Relaxed structures from a DFT study of the ligand transfer F* + AlCl3 → Cl* + AlFCl2, which hands Cl to a top Si atom (originally bonded to 3 O and 1 F) on α-cristobalite SiO2(101) with 4.9 F per nm²

They can include metastable forms and reference structures, such as a clean host or a free molecule. Learned potentials proposed many of the starting structures, and made any amorphous part.

A slab (AlCl3F8H8O56Si32), relaxed in r2SCAN+rVV10 with the first 40 atoms held:
108
Lattice="12.8567 0 0 -2.0524 12.6918 0 0 0 25" pbc="T T F"
H 7.08 2.814 6
H 3.353 5.987 6
H -0.375 9.16 6
H 8.755 12.333 6
H 1.73 0.184 6.474
H 10.859 3.357 6.474
H 7.132 6.53 6.474
H 3.405 9.703 6.474
O 5.86 1.102 7.332
O 2.133 4.275 7.332
O 11.262 7.448 7.332
O 7.535 10.621 7.332
Si 6.589 2.542 7.355
Si 2.862 5.715 7.355
Si -0.866 8.888 7.355
Si 8.264 12.061 7.355
Si 2.254 0.295 7.843
O 9.267 0.518 7.774
Si 11.383 3.467 7.843
O 5.539 3.691 7.774
Si 7.656 6.64 7.843
O 1.812 6.864 7.774
Si 3.929 9.813 7.843
O 10.941 10.037 7.774
O 0 2.816 7.898
O 9.129 5.989 7.898
O 5.402 9.162 7.898
O 1.675 12.335 7.898
Si 5.232 0.017 8.345
O 2.383 1.84 8.29
Si 1.505 3.19 8.345
O 11.512 5.013 8.29
Si 10.634 6.363 8.345
O 7.785 8.186 8.29
Si 6.907 9.536 8.345
O 4.058 11.358 8.29
O 7.806 2.577 8.414
O 4.078 5.75 8.414
O 0.351 8.923 8.414
O 9.481 12.096 8.414
Si 9.104 1.718 8.848
Si 5.379 4.896 8.838
Si 1.649 8.065 8.848
Si 10.778 11.237 8.846
O 10.408 2.673 8.865
O 6.681 5.849 8.866
O 2.953 9.02 8.865
O -0.775 12.193 8.865
O 5.256 0.646 9.836
O 1.534 3.81 9.84
O 10.665 6.99 9.833
O 6.93 10.158 9.836
O 8.902 1.124 10.333
O 5.185 4.3 10.321
O 1.449 7.47 10.333
O 10.575 10.639 10.328
Si 4.707 0.317 11.315
O 0.201 2.081 11.276
Si 0.941 3.514 11.31
O 9.381 5.267 11.314
Si 10.113 6.708 11.324
O 5.641 8.44 11.326
Si 6.379 9.878 11.328
O 1.922 11.572 11.272
O -0.083 4.674 11.742
O 9.065 7.86 11.737
O 5.337 11.037 11.739
Si 9.498 1.268 11.832
O 3.625 1.446 11.751
Si 5.806 4.451 11.806
Si 2.056 7.601 11.828
Si -1.675 10.784 11.821
O 10.963 0.591 11.908
O 7.269 3.788 11.884
O 3.529 6.947 11.884
O -0.205 10.123 11.885
O 9.662 2.82 12.245
O -1.531 12.34 12.233
Si 12.474 0.975 12.297
Si 8.776 4.159 12.316
O 5.925 5.993 12.253
Si 5.031 7.329 12.323
O 2.189 9.151 12.265
Si 1.306 10.49 12.299
O 5.897 0.368 12.393
O 2.153 3.508 12.391
O 11.329 6.746 12.383
O 7.598 9.917 12.384
Si 3.501 2.72 12.71
O 8.504 0.504 12.836
O 4.795 3.637 12.762
Si -0.235 5.885 12.806
O 1.077 6.81 12.828
Si 8.899 9.066 12.801
O 10.201 10.01 12.831
Si 5.165 12.233 12.815
F 12.549 1.576 13.747
F 1.35 11.116 13.74
F 8.816 4.741 13.772
F 5.059 7.907 13.781
F 3.361 2.15 14.235
F -0.449 5.295 14.237
F 8.692 8.48 14.236
F 4.969 11.629 14.242
Cl 6.172 2.27 15.512
Cl 3.667 4.822 15.647
Al 4.177 2.798 15.908
Cl 3.109 1.672 17.288

A slab (AlCl3F8H8O56Si32), relaxed in r2SCAN+rVV10 with the first 40 atoms held:
108
Lattice="12.8567 0 0 -2.0524 12.6918 0 0 0 25" pbc="T T F"
H 7.08 2.814 6
H 3.353 5.987 6
H -0.375 9.16 6
H 8.755 12.333 6
H 1.73 0.184 6.474
H 10.859 3.357 6.474
H 7.132 6.53 6.474
H 3.405 9.703 6.474
O 5.86 1.102 7.332
O 2.133 4.275 7.332
O 11.262 7.448 7.332
O 7.535 10.621 7.332
Si 6.589 2.542 7.355
Si 2.862 5.715 7.355
Si -0.866 8.888 7.355
Si 8.264 12.061 7.355
Si 2.254 0.295 7.843
O 9.267 0.518 7.774
Si 11.383 3.467 7.843
O 5.539 3.691 7.774
Si 7.656 6.64 7.843
O 1.812 6.864 7.774
Si 3.929 9.813 7.843
O 10.941 10.037 7.774
O 0 2.816 7.898
O 9.129 5.989 7.898
O 5.402 9.162 7.898
O 1.675 12.335 7.898
Si 5.232 0.017 8.345
O 2.383 1.84 8.29
Si 1.505 3.19 8.345
O 11.512 5.013 8.29
Si 10.634 6.363 8.345
O 7.785 8.186 8.29
Si 6.907 9.536 8.345
O 4.058 11.358 8.29
O 7.806 2.577 8.414
O 4.078 5.75 8.414
O 0.351 8.923 8.414
O 9.481 12.096 8.414
Si 9.104 1.718 8.848
Si 5.379 4.896 8.838
Si 1.649 8.064 8.848
Si 10.778 11.237 8.846
O 10.408 2.673 8.865
O 6.682 5.849 8.865
O 2.952 9.02 8.865
O -0.775 12.193 8.865
O 5.255 0.647 9.836
O 1.532 3.813 9.838
O 10.668 6.991 9.833
O 6.93 10.158 9.836
O 8.904 1.124 10.333
O 5.185 4.3 10.321
O 1.45 7.469 10.333
O 10.575 10.638 10.328
Si 4.712 0.316 11.317
O 0.21 2.08 11.279
Si 0.946 3.515 11.31
O 9.391 5.264 11.313
Si 10.12 6.706 11.325
O 5.65 8.434 11.326
Si 6.384 9.874 11.33
O 1.932 11.569 11.277
O -0.081 4.671 11.746
O 9.069 7.856 11.739
O 5.34 11.029 11.748
Si 9.504 1.266 11.83
O 3.627 1.44 11.759
Si 5.811 4.447 11.804
Si 2.061 7.598 11.828
Si -1.67 10.782 11.819
O 10.97 0.591 11.905
O 7.276 3.787 11.875
O 3.534 6.946 11.88
O -0.199 10.121 11.879
O 9.667 2.817 12.246
O -1.526 12.337 12.233
Si 12.481 0.973 12.298
Si 8.781 4.157 12.314
O 5.928 5.987 12.257
Si 5.035 7.325 12.322
O 2.193 9.147 12.267
Si 1.31 10.486 12.298
O 5.907 0.373 12.39
O 2.164 3.515 12.382
O 11.336 6.746 12.384
O 7.605 9.914 12.383
Si 3.505 2.72 12.71
O 8.512 0.499 12.835
O 4.809 3.623 12.763
Si -0.23 5.883 12.809
O 1.084 6.806 12.829
Si 8.905 9.063 12.802
O 10.208 10.006 12.831
Si 5.171 12.233 12.815
F 12.554 1.571 13.749
F 1.348 11.109 13.741
F 8.815 4.737 13.77
F 5.063 7.904 13.779
F 3.351 2.159 14.237
F -0.446 5.296 14.241
F 8.699 8.478 14.237
F 4.968 11.643 14.248
Cl 3.515 4.907 15.52
Cl 6.081 2.411 15.649
Al 4.06 2.911 15.918
Cl 2.934 1.837 17.294

A slab (AlCl3F8H8O56Si32), relaxed in r2SCAN+rVV10 with the first 40 atoms held:
108
Lattice="12.8567 0 0 -2.0524 12.6918 0 0 0 25" pbc="T T F"
H 7.08 2.814 6
H 3.353 5.987 6
H -0.375 9.16 6
H 8.755 12.333 6
H 1.73 0.184 6.474
H 10.859 3.357 6.474
H 7.132 6.53 6.474
H 3.405 9.703 6.474
O 5.86 1.102 7.332
O 2.133 4.275 7.332
O 11.262 7.448 7.332
O 7.535 10.621 7.332
Si 6.589 2.542 7.355
Si 2.862 5.715 7.355
Si -0.866 8.888 7.355
Si 8.264 12.061 7.355
Si 2.254 0.295 7.843
O 9.267 0.518 7.774
Si 11.383 3.467 7.843
O 5.539 3.691 7.774
Si 7.656 6.64 7.843
O 1.812 6.864 7.774
Si 3.929 9.813 7.843
O 10.941 10.037 7.774
O 0 2.816 7.898
O 9.129 5.989 7.898
O 5.402 9.162 7.898
O 1.675 12.335 7.898
Si 5.232 0.017 8.345
O 2.383 1.84 8.29
Si 1.505 3.19 8.345
O 11.512 5.013 8.29
Si 10.634 6.363 8.345
O 7.785 8.186 8.29
Si 6.907 9.536 8.345
O 4.058 11.358 8.29
O 7.806 2.577 8.414
O 4.078 5.75 8.414
O 0.351 8.923 8.414
O 9.481 12.096 8.414
Si 9.104 1.718 8.848
Si 5.379 4.896 8.838
Si 1.649 8.064 8.848
Si 10.778 11.237 8.846
O 10.408 2.673 8.865
O 6.682 5.849 8.865
O 2.953 9.019 8.865
O -0.775 12.193 8.865
O 5.253 0.647 9.836
O 1.532 3.814 9.837
O 10.668 6.992 9.833
O 6.93 10.157 9.836
O 8.904 1.123 10.333
O 5.185 4.3 10.321
O 1.449 7.469 10.333
O 10.577 10.638 10.328
Si 4.714 0.313 11.318
O 0.216 2.078 11.279
Si 0.95 3.514 11.311
O 9.4 5.261 11.315
Si 10.124 6.705 11.326
O 5.656 8.428 11.326
Si 6.387 9.87 11.33
O 1.938 11.565 11.277
O 9.071 7.852 11.743
O 5.34 11.023 11.75
Si 9.507 1.262 11.829
O 3.626 1.432 11.767
Si 5.814 4.443 11.803
O -0.079 4.666 11.75
Si 2.063 7.595 11.827
Si -1.668 10.78 11.819
O 10.973 0.589 11.9
O 7.281 3.787 11.869
O 3.538 6.944 11.873
O -0.197 10.12 11.879
O 9.669 2.813 12.247
O -1.524 12.335 12.235
Si 12.483 0.971 12.296
Si 8.786 4.154 12.312
O 5.929 5.982 12.261
Si 5.037 7.321 12.322
O 2.195 9.143 12.268
Si 1.312 10.483 12.299
O 5.912 0.371 12.389
O 2.171 3.515 12.379
O 11.343 6.749 12.38
O 7.608 9.913 12.382
Si 3.508 2.717 12.712
O 8.517 0.492 12.833
O 4.818 3.612 12.76
Si -0.226 5.882 12.81
O 1.09 6.801 12.829
Si 8.908 9.061 12.803
O 10.211 10.003 12.831
Si 5.173 12.229 12.815
F 12.553 1.569 13.748
F 1.349 11.107 13.741
F 8.814 4.734 13.77
F 5.061 7.903 13.778
F 3.35 2.165 14.242
F -0.448 5.299 14.243
F 8.7 8.479 14.24
F 4.968 11.643 14.249
Cl 3.481 4.94 15.472
Cl 6.059 2.464 15.687
Al 4.032 2.956 15.919
Cl 2.896 1.91 17.307
